Relaxed crystal structures

CsAgHfTeSe2 (Cmcm), relaxed in r2SCAN+rVV10:
{"group": "Cmcm", "cell": {"a": 4.002, "b": 16.439, "c": 10.892}, "sites": [["Cs", "4c", 0, 0.7628, 0.25], ["Hf", "4a", 0, 0, 0], ["Ag", "4c", 0, 0.4575, 0.25], ["Te", "4c", 0, 0.0717, 0.25], ["Se", "8f", 0, 0.3899, 0.0371]]}

Cs2AgTaTe4 (Fddd), relaxed in r2SCAN+rVV10:
{"group": "Fddd", "origin": 2, "cell": {"a": 6.415, "b": 15.084, "c": 26.598}, "sites": [["Cs", "16g", 0.125, 0.125, 0.443], ["Ag", "8a", 0.125, 0.125, 0.125], ["Ta", "8b", 0.125, 0.125, 0.625], ["Te", "32h", 0.1039, 0.2736, 0.9332]]}

Cs2AgSbTe4 (Fddd), relaxed in r2SCAN+rVV10:
{"group": "Fddd", "origin": 2, "cell": {"a": 6.752, "b": 14.992, "c": 24.981}, "sites": [["Cs", "16g", 0.125, 0.125, 0.4358], ["Ag", "8a", 0.125, 0.125, 0.125], ["Sb", "8b", 0.125, 0.125, 0.625], ["Te", "32h", 0.1136, 0.2716, 0.9411]]}

Cs6Ag3BiTa2Te12 (Fddd), relaxed in r2SCAN+rVV10:
{"group": "Fddd", "origin": 2, "cell": {"a": 19.689, "b": 15.067, "c": 25.662}, "sites": [["Bi", "8a", 0.125, 0.125, 0.125], ["Ag", "16e", 0.3014, 0.125, 0.125], ["Ta", "16e", 0.4632, 0.125, 0.125], ["Ag", "8b", 0.625, 0.125, 0.125], ["Cs", "16g", 0.125, 0.125, 0.3131], ["Cs", "32h", 0.4573, 0.1153, 0.3099], ["Te", "32h", 0.2142, 0.022, 0.1938], ["Te", "32h", 0.3888, 0.2262, 0.1859], ["Te", "32h", 0.5368, 0.0214, 0.1844]]}

Cs12Ag6BiTa5Te24 (F222), relaxed in r2SCAN+rVV10:
{"group": "F222", "cell": {"a": 19.509, "b": 15.032, "c": 26.314}, "sites": [["Bi", "4a", 0, 0, 0], ["Ag", "8e", 0.179, 0, 0], ["Ta", "8e", 0.3383, 0, 0], ["Ag", "4b", 0, 0, 0.5], ["Ta", "4d", 0.25, 0.25, 0.75], ["Ag", "8j", 0.5834, 0.25, 0.25], ["Ta", "8j", 0.4161, 0.25, 0.25], ["Ag", "4c", 0.25, 0.25, 0.25], ["Cs", "8g", 0, 0, 0.1857], ["Cs", "16k", 0.335, -0.0008, 0.1819], ["Cs", "8h", 0.25, 0.25, 0.5642], ["Cs", "16k", 0.4181, 0.7604, 0.5661], ["Te", "16k", 0.0865, 0.9011, 0.0653], ["Te", "16k", 0.2642, 0.1029, 0.0595], ["Te", "16k", 0.4121, 0.8964, 0.0586], ["Te", "16k", 0.6741, 0.8515, 0.6911], ["Te", "16k", 0.4924, 0.6508, 0.6904], ["Te", "16k", 0.3403, 0.8527, 0.692]]}

Cs6Ag3Ta2SbTe12 (Fddd), relaxed in r2SCAN+rVV10:
{"group": "Fddd", "origin": 2, "cell": {"a": 19.9, "b": 14.791, "c": 26.07}, "sites": [["Sb", "8a", 0.125, 0.125, 0.125], ["Ag", "16e", 0.3082, 0.125, 0.125], ["Ta", "16e", 0.4653, 0.125, 0.125], ["Ag", "8b", 0.625, 0.125, 0.125], ["Cs", "16g", 0.125, 0.125, 0.3128], ["Cs", "32h", 0.4586, 0.1108, 0.3081], ["Te", "32h", 0.2104, 0.0304, 0.1882], ["Te", "32h", 0.3919, 0.2265, 0.1863], ["Te", "32h", 0.5379, 0.0181, 0.1829]]}

Cs6Ag3Ta2SbTe12 (Fddd), relaxed in r2SCANh:
{"group": "Fddd", "origin": 2, "cell": {"a": 20.01, "b": 15.302, "c": 26.696}, "sites": [["Sb", "8a", 0.125, 0.125, 0.125], ["Ag", "16e", 0.3064, 0.125, 0.125], ["Ta", "16e", 0.4638, 0.125, 0.125], ["Ag", "8b", 0.625, 0.125, 0.125], ["Cs", "16g", 0.125, 0.125, 0.3112], ["Cs", "32h", 0.4574, 0.1175, 0.3073], ["Te", "32h", 0.2072, 0.0291, 0.1847], ["Te", "32h", 0.3909, 0.2249, 0.1837], ["Te", "32h", 0.5363, 0.0234, 0.1822]]}

Cs20Li2Ag8BiTa9Te40 (F222), relaxed in r2SCAN+rVV10:
{"group": "F222", "cell": {"a": 32.337, "b": 15.069, "c": 26.443}, "sites": [["Bi", "4a", 0, 0, 0], ["Li", "8e", 0.1025, 0, 0], ["Ta", "8e", 0.2039, 0, 0], ["Ag", "8e", 0.3021, 0, 0], ["Ta", "8e", 0.401, 0, 0], ["Ag", "4b", 0, 0, 0.5], ["Ta", "4d", 0.25, 0.25, 0.75], ["Ag", "8j", 0.65, 0.25, 0.25], ["Ta", "8j", 0.5502, 0.25, 0.25], ["Ag", "8j", 0.45, 0.25, 0.25], ["Ta", "8j", 0.3503, 0.25, 0.25], ["Ag", "4c", 0.25, 0.25, 0.25], ["Cs", "8g", 0, 0, 0.1842], ["Cs", "16k", 0.1996, -0.0013, 0.1815], ["Cs", "16k", 0.4006, 0, 0.1822], ["Cs", "8h", 0.25, 0.25, 0.5684], ["Cs", "16k", 0.5488, 0.7549, 0.5665], ["Cs", "16k", 0.3478, 0.7471, 0.5668], ["Te", "16k", 0.0513, 0.1012, 0.0645], ["Te", "16k", 0.1564, 0.901, 0.0565], ["Te", "16k", 0.2484, 0.1014, 0.0594], ["Te", "16k", 0.3558, 0.8981, 0.0588], ["Te", "16k", 0.4461, 0.102, 0.0585], ["Te", "16k", 0.7043, 0.6485, 0.6917], ["Te", "16k", 0.5958, 0.8514, 0.6915], ["Te", "16k", 0.5044, 0.6495, 0.6913], ["Te", "16k", 0.396, 0.8499, 0.6903], ["Te", "16k", 0.3046, 0.647, 0.693]]}

Cs20Ag8BiAu2Ta9Te40 (F222), relaxed in r2SCAN+rVV10:
{"group": "F222", "cell": {"a": 32.271, "b": 15.05, "c": 26.426}, "sites": [["Bi", "4a", 0, 0, 0], ["Au", "8e", 0.1098, 0, 0], ["Ta", "8e", 0.2017, 0, 0], ["Ag", "8e", 0.3016, 0, 0], ["Ta", "8e", 0.401, 0, 0], ["Ag", "4b", 0, 0, 0.5], ["Ta", "4d", 0.25, 0.25, 0.75], ["Ag", "8j", 0.6501, 0.25, 0.25], ["Ta", "8j", 0.5503, 0.25, 0.25], ["Ag", "8j", 0.4501, 0.25, 0.25], ["Ta", "8j", 0.3503, 0.25, 0.25], ["Ag", "4c", 0.25, 0.25, 0.25], ["Cs", "8g", 0, 0, 0.1851], ["Cs", "16k", 0.2, 0, 0.1824], ["Cs", "16k", 0.4009, 0.0006, 0.1816], ["Cs", "8h", 0.25, 0.25, 0.5679], ["Cs", "16k", 0.5495, 0.7597, 0.5658], ["Cs", "16k", 0.3482, 0.7476, 0.5658], ["Te", "16k", 0.0533, 0.0977, 0.0643], ["Te", "16k", 0.1572, 0.8955, 0.0594], ["Te", "16k", 0.2472, 0.1007, 0.059], ["Te", "16k", 0.3556, 0.8986, 0.059], ["Te", "16k", 0.4462, 0.1032, 0.058], ["Te", "16k", 0.7043, 0.6485, 0.6915], ["Te", "16k", 0.5959, 0.8526, 0.6921], ["Te", "16k", 0.5045, 0.6507, 0.6904], ["Te", "16k", 0.396, 0.8506, 0.6905], ["Te", "16k", 0.3046, 0.6477, 0.6923]]}

Cs20Ag8BiCu2Ta9Te40 (F222), relaxed in r2SCAN+rVV10:
{"group": "F222", "cell": {"a": 32.165, "b": 15.008, "c": 26.479}, "sites": [["Bi", "4a", 0, 0, 0], ["Cu", "8e", 0.1091, 0, 0], ["Ta", "8e", 0.2011, 0, 0], ["Ag", "8e", 0.3013, 0, 0], ["Ta", "8e", 0.401, 0, 0], ["Ag", "4b", 0, 0, 0.5], ["Ta", "4d", 0.25, 0.25, 0.75], ["Ag", "8j", 0.65, 0.25, 0.25], ["Ta", "8j", 0.55, 0.25, 0.25], ["Ag", "8j", 0.4498, 0.25, 0.25], ["Ta", "8j", 0.3499, 0.25, 0.25], ["Ag", "4c", 0.25, 0.25, 0.25], ["Cs", "8g", 0, 0, 0.183], ["Cs", "16k", 0.1992, -0.0022, 0.1813], ["Cs", "16k", 0.4006, 0.0004, 0.1818], ["Cs", "8h", 0.25, 0.25, 0.5677], ["Cs", "16k", 0.5476, 0.7596, 0.5664], ["Cs", "16k", 0.3474, 0.7449, 0.5669], ["Te", "16k", 0.0569, 0.0922, 0.0619], ["Te", "16k", 0.1536, 0.8984, 0.0562], ["Te", "16k", 0.2467, 0.1001, 0.0595], ["Te", "16k", 0.3556, 0.898, 0.0588], ["Te", "16k", 0.4462, 0.1033, 0.0581], ["Te", "16k", 0.7042, 0.6483, 0.6915], ["Te", "16k", 0.5957, 0.8519, 0.6916], ["Te", "16k", 0.5042, 0.6491, 0.6912], ["Te", "16k", 0.3957, 0.8501, 0.6902], ["Te", "16k", 0.3042, 0.6462, 0.6929]]}

Cs6Ag3Ta2SbTe8Se4 (Fddd), relaxed in r2SCAN+rVV10:
{"group": "Fddd", "origin": 2, "cell": {"a": 19.618, "b": 14.625, "c": 25.576}, "sites": [["Sb", "8a", 0.125, 0.125, 0.125], ["Ag", "16e", 0.3083, 0.125, 0.125], ["Ta", "16e", 0.4676, 0.125, 0.125], ["Ag", "8b", 0.625, 0.125, 0.125], ["Cs", "16g", 0.125, 0.125, 0.3151], ["Cs", "32h", 0.4632, 0.1058, 0.3069], ["Te", "32h", 0.2106, 0.0279, 0.1899], ["Te", "32h", 0.392, 0.2242, 0.1897], ["Se", "32h", 0.5348, 0.0221, 0.1766]]}

Cs6Ag3Ta2SbTe12 (Cc), relaxed in r2SCAN+rVV10:
{"group": "Cc", "cell": {"a": 14.933, "b": 19.662, "c": 15.419, "beta": 118.44}, "sites": [["Sb", "4a", 0.0759, 0.064, 0.3128], ["Te", "4a", 0.1355, 0.1947, 0.3759], ["Te", "4a", 0.8285, 0.1979, 0.1178], ["Te", "4a", 0.9502, 0.0278, 0.3923], ["Te", "4a", 0.9367, 0.0866, 0.1129], ["Ag", "4a", -0.0159, 0.2853, 0.2399], ["Ag", "4a", -0.0214, 0.9165, 0.3048], ["Ag", "4a", 0.0036, 0.6151, 0.2454], ["Ta", "4a", -0.0026, 0.4522, 0.2477], ["Ta", "4a", 0.0049, 0.7765, 0.2484], ["Te", "4a", 0.9536, 0.3766, 0.3619], ["Te", "4a", 0.0402, 0.3757, 0.1327], ["Te", "4a", 0.1629, 0.8516, 0.3686], ["Te", "4a", 0.8455, 0.8519, 0.1331], ["Te", "4a", 0.1582, 0.5246, 0.363], ["Te", "4a", 0.8389, 0.5288, 0.1342], ["Te", "4a", 0.9568, 0.7031, 0.3613], ["Te", "4a", 0.055, 0.7049, 0.1352], ["Cs", "4a", 0.175, 0.1221, 0.6229], ["Cs", "4a", 0.7851, 0.1539, 0.86], ["Cs", "4a", 0.1934, 0.4659, 0.621], ["Cs", "4a", 0.8523, 0.46, 0.9039], ["Cs", "4a", 0.161, 0.8022, 0.6114], ["Cs", "4a", 0.8389, 0.7975, 0.8838]]}

Cs6Ag3Ta2SbTe12 (C2/c), relaxed in r2SCAN+rVV10:
{"group": "C2/c", "cell": {"a": 14.827, "b": 19.865, "c": 15.08, "beta": 119.95}, "sites": [["Sb", "4e", 0, 0.4566, 0.25], ["Ag", "4e", 0, 0.6391, 0.25], ["Ag", "4e", 0, 0.2757, 0.25], ["Ag", "4e", 0, 0.9576, 0.25], ["Ta", "4e", 0, 0.7968, 0.25], ["Ta", "4e", 0, 0.1191, 0.25], ["Te", "8f", 0.1564, 0.5411, 0.379], ["Te", "8f", 0.9657, 0.373, 0.3738], ["Te", "8f", 0.9578, 0.7233, 0.3705], ["Te", "8f", 0.165, 0.1923, 0.3693], ["Te", "8f", 0.1644, 0.8698, 0.3687], ["Te", "8f", 0.9566, 0.0457, 0.3684], ["Cs", "8f", 0.1731, 0.4602, 0.6235], ["Cs", "8f", 0.1858, 0.7943, 0.62], ["Cs", "8f", 0.1921, 0.1216, 0.6165]]}
